Relaxed structures: FrCuCl3

In FrCuCl3, one Cl atom in 18 (5-fold site) was replaced by O or Br. All runs used one cell of 30 atoms, in which the atoms and the lattice relaxed.

FrCuCl3 (C2/c), spin-polarized, relaxed in HSE06:
{"group": "C2/c", "cell": {"a": 7.512, "b": 12.675, "c": 6.359, "beta": 93.02}, "sites": [["Cl", "4e", 0, 0.1362, 0.75], ["Cl", "8f", 0.227, 0.0814, 0.194], ["Cu", "4a", 0, 0, 0], ["Fr", "4e", 0, 0.3401, 0.25]]}

O substituting for Cl (5-fold site) in FrCuCl3 (C2/c), 1 in 18, spin-polarized, relaxed in r2SCAN:
30
Lattice="-3.3397 -6.4162 -6.1224 -3.3291 6.2305 -5.9424 7.7689 -0.0862 -6.2609" pbc="T T T"
Cu 0.76 -0.495 -15.121
Cl 0.813 -2.44 -14.026
O 1.811 0.098 -13.759
Cl -1.045 0.853 -13.488
Cu 0.729 -0.071 -12.269
Cu -6.566 -0.171 -11.971
Cl 2.442 -1.09 -11.017
Fr 0.698 -4.384 -10.751
Cl -4.895 -1.2 -10.809
Fr 4.376 1.918 -10.782
Cl -0.826 -0.982 -10.681
Fr -3.005 1.962 -10.664
Cl 4.45 -4.832 -10.571
Cl 0.687 1.904 -10.555
Cl 2.599 5.133 -10.483
Cu 0.688 0.019 -9.221
Cl -1.516 -5.373 -7.914
Cl 2.271 0.933 -7.86
Fr 4.147 -2.165 -7.734
Cl 0.441 -1.788 -7.734
Fr -3.339 -2.076 -7.569
Fr 0.458 4.152 -7.622
Cl -1.302 0.951 -7.399
Cl 6.234 0.968 -7.389
Cl -3.209 4.466 -7.437
Cu 0.359 -0.042 -6.151
Cl 1.99 -1.058 -4.892
Cl 0.287 1.731 -4.606
Cl -1.444 -1.049 -4.277
Cu 0.192 -0.003 -3.035

O substituting for Cl (5-fold site) in FrCuCl3 (C2/c), 1 in 18, spin-polarized, relaxed in PBEsol:
30
Lattice="-3.2971 -6.3518 -6.1082 -3.234 6.0665 -5.8509 7.6271 -0.0912 -6.2169" pbc="T T T"
Cu 0.78 -0.555 -15.015
Cl 0.758 -2.507 -13.941
O 1.754 0.15 -13.655
Cl -1.075 0.72 -13.318
Cu 0.703 -0.202 -12.197
Cu -6.401 -0.259 -11.88
Cl 2.423 -1.103 -11.044
Cl -4.731 -1.281 -10.751
Fr 0.666 -4.401 -10.728
Fr 4.302 1.84 -10.658
Cl -0.769 -1.023 -10.59
Cl 4.369 -4.819 -10.474
Fr -2.92 1.862 -10.54
Cl 0.664 1.869 -10.386
Cl 2.583 4.988 -10.373
Cu 0.666 -0.008 -9.102
Cl -1.491 -5.312 -7.901
Cl 2.3 0.838 -7.793
Cl 0.441 -1.819 -7.666
Fr 4.11 -2.268 -7.619
Fr -3.337 -2.038 -7.571
Fr 0.478 4.011 -7.56
Cl -1.291 0.888 -7.334
Cl 6.128 0.979 -7.317
Cl -3.116 4.325 -7.328
Cu 0.359 -0.096 -6.102
Cl 1.975 -1.095 -4.852
Cl 0.292 1.663 -4.588
Cl -1.446 -1.075 -4.219
Cu 0.185 -0.02 -3.009

Br substituting for Cl (5-fold site) in FrCuCl3 (C2/c), 1 in 18, spin-polarized, relaxed in r2SCAN:
30
Lattice="-3.3446 -6.2888 -6.1169 -3.3627 6.2994 -6.1178 7.8086 -0.0107 -6.347" pbc="T T T"
Cu 0.901 -0.013 -15.499
Br 2.674 1.095 -14.202
Cl 0.835 -1.757 -13.941
Cl -0.891 1.021 -13.653
Cu 4.43 6.276 -12.466
Cu 0.734 -0.003 -12.38
Cl 2.359 -1.032 -11.115
Cl -5.079 -1.019 -10.985
Cl 4.356 -4.555 -10.921
Fr -3.068 2.046 -10.866
Fr 4.373 2.03 -10.853
Fr 0.646 -4.261 -10.841
Cl 0.629 1.76 -10.83
Cl 2.601 5.247 -10.634
Cl -1.098 -1.019 -10.546
Cu 0.532 0.007 -9.283
Cl -1.51 -5.278 -7.966
Cl 2.172 1.032 -8.025
Fr 4.156 -1.991 -7.815
Cl 0.457 -1.764 -7.745
Fr 0.443 4.255 -7.742
Cl -3.275 4.545 -7.671
Fr -3.231 -2.072 -7.648
Cl 6.163 1.013 -7.607
Cl -1.274 1.015 -7.439
Cu 0.363 0 -6.19
Cl 2.005 -1.021 -4.941
Cl 0.271 1.763 -4.64
Cl -1.452 -1.026 -4.354
Cu 0.191 -0.006 -3.102

Br substituting for Cl (5-fold site) in FrCuCl3 (C2/c), 1 in 18, spin-polarized, relaxed in PBEsol:
30
Lattice="-3.2826 -6.181 -6.0447 -3.3064 6.1961 -6.0472 7.6608 -0.0135 -6.2674" pbc="T T T"
Cu 0.875 -0.011 -15.313
Br 2.638 1.095 -14.031
Cl 0.817 -1.731 -13.776
Cl -0.898 1.021 -13.49
Cu 4.34 6.171 -12.314
Cu 0.716 -0.002 -12.233
Cl 2.331 -1.031 -10.984
Cl -4.969 -1.013 -10.859
Cl 4.273 -4.474 -10.785
Fr 0.631 -4.199 -10.711
Cl 0.615 1.734 -10.7
Fr -3.006 2.01 -10.723
Fr 4.285 1.99 -10.73
Cl 2.52 5.141 -10.504
Cl -1.101 -1.019 -10.421
Cu 0.519 0.005 -9.173
Cl -1.463 -5.172 -7.876
Cl 2.145 1.033 -7.933
Fr 4.073 -1.943 -7.717
Cl 0.442 -1.737 -7.652
Fr 0.429 4.192 -7.652
Fr -3.171 -2.033 -7.563
Cl -3.224 4.464 -7.581
Cl 6.029 1.013 -7.508
Cl -1.28 1.014 -7.35
Cu 0.35 0.002 -6.117
Cl 1.983 -1.017 -4.884
Cl 0.264 1.738 -4.585
Cl -1.449 -1.025 -4.298
Cu 0.184 -0.007 -3.065

Br substituting for Cl (5-fold site) in FrCuCl3 (C2/c), 1 in 18, spin-polarized, relaxed in HSE06:
30
Lattice="-3.4735 -6.35 -6.3289 -3.4911 6.3756 -6.346 7.8161 -0.0024 -6.4152" pbc="T T T"
Cu 0.697 0.007 -15.923
Br 2.478 1.125 -14.651
Cl 0.651 -1.704 -14.329
Cl -1.074 1.042 -13.951
Cu 0.565 0.01 -12.718
Cl -5.329 -1.014 -11.464
Cl 2.197 -1.036 -11.49
Cl 4.249 -4.643 -11.155
Fr -3.255 2.064 -11.213
Fr 0.497 -4.315 -11.125
Cl 0.482 1.735 -11.124
Fr 4.261 2.041 -11.133
Cl -1.239 -1.019 -10.757
Cl 2.509 5.322 -10.806
Cu 0.409 0.012 -9.536
Cl -1.672 -5.322 -8.294
Cl 2.066 1.044 -8.321
Fr 4.101 -1.982 -7.974
Cl 0.354 -1.723 -7.95
Fr 0.339 4.326 -7.963
Fr -3.376 -2.057 -7.905
Cl -3.424 4.656 -7.947
Cl -1.361 1.036 -7.574
Cl 6.161 1.034 -7.641
Cu 0.283 0.01 -6.357
Cu 7.802 -0.012 -6.421
Cl 1.936 -1.019 -5.143
Cl 0.213 1.738 -4.764
Cl -1.505 -1.025 -4.408
Cu 0.146 0.003 -3.186
